Relaxed point defects in MgSiAsP (I212121)

Each is one defect in a periodic cell, named by the atoms that it adds and removes. Nearby atoms may have rearranged, and its site needn't be the most stable one. Unless it was free, the lattice is the bulk crystal's, which may come from another functional.

One interstitial Br atom (As12BrMg12P12Si12, charge -1), relaxed in r2SCAN:
49
Lattice="-2.8903 -8.7807 -5.218 2.8903 -8.7807 5.218 -11.5612 0 0" pbc="T T T"
Si -11.461 -10.3 -4.084
Mg -8.796 -7.07 -4.136
Si -5.904 -9.97 -3.877
Mg -2.912 -7.298 -3.892
As -12.843 -8.981 -2.737
As -7.151 -8.345 -2.709
As -10.197 -11.653 -2.606
As -10.456 -5.94 -2.471
As -4.388 -5.674 -2.483
As -5.574 -10.866 -1.686
Mg -8.481 -4.419 -1.575
Si -11.53 -13.147 -1.362
Mg -8.322 -10.278 -1.271
Mg -3.039 -10.294 -1.282
Si -11.553 -7.669 -1.308
Si -5.742 -7.156 -1.254
Si -5.877 -13.11 -1.075
Mg -2.746 -4.32 -0.818
P -9.844 -2.633 -0.34
P -1.434 -11.946 -0.136
P -1.367 -6.404 -0.147
P -10.202 -14.423 -0.021
P -4.265 -14.278 -0.007
P -9.985 -8.681 -0.045
P -4.328 -8.406 0.042
P -7.234 -6.028 0
P -7.187 -0.182 -0.049
P -1.417 -0.224 0.035
P -4.353 -2.53 0.089
P -7.395 -12.137 0.303
Mg -10.964 -4.847 0.313
Mg -5.811 -10.239 1.078
Si -2.767 -13.11 1.249
Mg 0.017 -10.289 1.182
Si -8.65 -7.33 1.213
Mg -5.744 -4.361 1.234
Si -2.827 -7.295 1.281
Si -8.882 -13.289 1.427
Br -1.198 -3.568 1.36
As -4.023 -11.572 2.471
As -7.4 -8.792 2.542
As -9.91 -5.823 2.485
As -1.552 -8.751 2.596
As -4.057 -5.791 2.625
As -10.043 -11.719 2.726
Si -8.65 -10.237 3.936
Mg -5.792 -7.29 3.914
Si -2.83 -10.16 3.951
Mg 0.053 -7.256 3.977

One interstitial Br atom (As12BrMg12P12Si12, charge +1), loosely relaxed in r2SCAN:
49
Lattice="-2.8903 -8.7807 -5.218 2.8903 -8.7807 5.218 -11.5612 0 0" pbc="T T T"
Mg -8.704 -7.316 -4.094
Si -11.603 -10.214 -4.013
Si -5.812 -10.225 -3.953
Mg -2.998 -7.364 -3.928
As -10.296 -5.832 -2.699
As -4.531 -11.65 -2.602
As -10.373 -11.637 -2.611
As -12.812 -8.738 -2.647
As -7.068 -8.741 -2.623
As -4.578 -5.812 -2.58
Si -5.765 -13.177 -1.308
Si -11.775 -12.981 -1.267
Si -11.501 -7.304 -1.346
Br -9.048 -14.776 -1.234
Mg -8.697 -10.192 -1.234
Mg -2.952 -10.132 -1.247
Si -5.841 -7.273 -1.245
Mg -8.731 -4.385 -1.213
Mg -2.939 -4.425 -1.134
P -7.343 -12.056 -0.127
P -1.364 -6.135 -0.1
P -7.211 -0.298 -0.078
P -4.35 -14.359 -0.028
P -1.609 -11.841 0.032
P -10.121 -8.477 -0.015
P -7.268 -6.086 0.018
P -10.166 -2.653 0.007
P -4.356 -2.682 0.04
P -1.48 -0.246 0.006
P -4.398 -8.473 0.08
P -10.532 -14.051 0.323
Mg -5.861 -10.436 1.025
Si -2.714 -7.371 1.143
Mg 0.015 -10.23 1.196
Mg -0.026 -4.394 1.246
Si -2.964 -13.146 1.274
Si -8.673 -7.312 1.265
Mg -5.854 -4.377 1.265
Si -8.723 -13.055 1.374
As -3.9 -5.772 2.298
As -7.493 -8.953 2.442
As -4.21 -11.696 2.621
As -1.605 -8.813 2.623
As -9.931 -5.851 2.641
As -10.008 -11.675 2.713
Mg -5.106 -8.117 2.951
Si -2.873 -10.302 3.962
Si -8.704 -10.224 3.981
Mg -0.011 -7.304 4.003

One interstitial Br atom (As12BrMg12P12Si12, charge +3), loosely relaxed in r2SCAN:
49
Lattice="-2.8903 -8.7807 -5.218 2.8903 -8.7807 5.218 -11.5612 0 0" pbc="T T T"
Mg -8.754 -7.293 -4.198
Mg -2.746 -7.388 -4.058
Si -11.685 -10.209 -3.861
Si -5.841 -10.131 -3.886
As -10.362 -11.626 -2.563
As -7.167 -8.691 -2.619
As -10.146 -5.876 -2.556
As -4.47 -5.871 -2.609
As -4.522 -11.459 -2.463
As -12.784 -8.688 -2.467
Si -11.874 -12.908 -1.374
Si -5.827 -7.276 -1.305
Si -5.723 -13.035 -1.223
Mg -8.681 -10.203 -1.161
Si -11.429 -7.291 -1.188
Mg -2.884 -10.057 -1.079
Mg -8.717 -4.358 -0.994
Mg -3.037 -4.462 -0.906
P -7.465 -0.279 -0.091
P -4.336 -14.332 -0.038
P -7.26 -11.948 0.024
P -1.295 -6.08 0.009
P -4.412 -2.467 -0.01
Br -10.15 -14 0.126
P -1.562 -11.873 0.107
P -10.089 -8.537 0.136
P -4.408 -8.378 0.124
P -1.476 -0.21 0.076
P -7.183 -6.142 0.161
P -10.226 -2.693 0.187
Mg -5.871 -4.136 1.127
Mg -5.669 -10.378 1.167
Si -2.756 -7.204 1.215
Si -2.924 -13.209 1.326
Mg -0.001 -10.245 1.346
Si -8.656 -7.362 1.376
Mg -0.108 -4.37 1.476
Si -8.441 -12.985 1.605
Mg -5.593 -7.086 2.093
As -3.802 -5.347 2.172
As -7.526 -9.164 2.632
As -1.713 -8.726 2.615
As -4.19 -11.799 2.708
As 1.498 -11.816 2.8
As -9.912 -5.917 2.756
Si -2.987 -10.191 3.884
Mg -0.063 -7.354 4.06
Si -8.848 -10.382 4.151
P -6.294 -7.994 4.256

One interstitial Br atom (As12BrMg12P12Si12, atomic moments summing to 0.5 μB), loosely relaxed in r2SCAN:
49
Lattice="-2.8903 -8.7807 -5.218 2.8903 -8.7807 5.218 -11.5612 0 0" pbc="T T T"
Si -11.47 -10.292 -4.095
Mg -8.779 -7.128 -4.066
Si -5.923 -9.988 -3.933
Mg -2.906 -7.272 -3.917
As -12.823 -8.929 -2.765
As -10.239 -11.672 -2.633
As -7.132 -8.448 -2.627
As -10.436 -5.879 -2.494
As -4.415 -5.695 -2.501
As -5.402 -10.962 -1.823
Mg -8.459 -4.409 -1.534
Si -11.544 -13.153 -1.361
Mg -8.494 -10.279 -1.256
Mg -2.93 -10.23 -1.251
Si -11.561 -7.596 -1.338
Si -5.727 -7.178 -1.235
Si -5.921 -13.153 -1.083
Mg -2.776 -4.319 -0.861
P -9.866 -2.631 -0.326
P -1.41 -6.369 -0.166
P -1.432 -11.953 -0.122
P -10.179 -14.392 -0.028
P -4.293 -14.288 0.009
P -10.032 -8.625 -0.04
P -4.318 -8.432 0.039
P -7.222 -6.047 0.002
P -7.179 -0.184 -0.043
P -1.418 -0.229 0.046
P -4.366 -2.547 0.072
P -7.373 -12.06 0.242
Mg -10.935 -4.871 0.31
Mg -5.795 -10.229 1.144
Si -2.782 -13.112 1.246
Mg 0.008 -10.278 1.179
Si -8.641 -7.333 1.219
Mg -5.76 -4.365 1.231
Si -2.824 -7.304 1.287
Si -8.867 -13.222 1.397
Br -1.148 -3.635 1.475
As -4.019 -11.579 2.481
As -9.902 -5.838 2.489
As -7.408 -8.787 2.563
As -1.545 -8.749 2.6
As -4.089 -5.808 2.608
As -10.045 -11.698 2.722
Si -8.658 -10.234 3.939
Si -2.834 -10.158 3.94
Mg -5.795 -7.294 3.939
Mg 0.051 -7.248 3.975

One interstitial Br atom (As12BrMg12P12Si12, charge +2, atomic moments summing to 0.5 μB), loosely relaxed in r2SCAN:
49
Lattice="-2.8903 -8.7807 -5.218 2.8903 -8.7807 5.218 -11.5612 0 0" pbc="T T T"
Mg -8.724 -7.325 -4.132
Si -11.6 -10.216 -3.998
Si -5.817 -10.219 -3.932
Mg -3 -7.354 -3.885
As -10.272 -5.827 -2.705
As -10.368 -11.646 -2.613
As -4.537 -11.636 -2.579
As -12.799 -8.733 -2.628
As -7.082 -8.725 -2.631
As -4.583 -5.803 -2.559
Si -11.487 -7.282 -1.351
Si -5.767 -13.178 -1.308
Si -11.759 -12.982 -1.253
Mg -8.715 -10.185 -1.26
Br -9.079 -14.875 -1.236
Mg -2.935 -10.129 -1.234
Si -5.853 -7.273 -1.242
Mg -8.728 -4.391 -1.197
Mg -2.927 -4.387 -1.162
P -7.362 -12.054 -0.155
P -1.348 -6.091 -0.113
P -7.239 -0.31 -0.11
P -4.359 -14.36 -0.028
P -1.612 -11.858 0.036
P -10.134 -8.48 -0.017
P -7.265 -6.088 0.036
P -4.34 -2.665 0.027
P -1.489 -0.226 0.038
P -4.394 -8.459 0.087
P -10.162 -2.675 0.052
P -10.526 -14.058 0.338
Mg -5.786 -10.484 0.971
Si -2.704 -7.333 1.127
Mg -0.028 -10.216 1.17
Si -2.966 -13.162 1.277
Si -8.717 -7.281 1.252
Mg -5.844 -4.365 1.251
Mg -0.03 -4.4 1.302
Si -8.7 -13.071 1.361
As -3.915 -5.765 2.302
As -7.57 -9.014 2.417
As -4.207 -11.712 2.631
As -9.95 -11.601 2.648
As -1.612 -8.795 2.614
As -9.928 -5.859 2.681
Mg -5.042 -8.17 2.86
Si -2.87 -10.302 3.95
Mg -0.025 -7.306 4.016
Si -8.708 -10.234 4.086
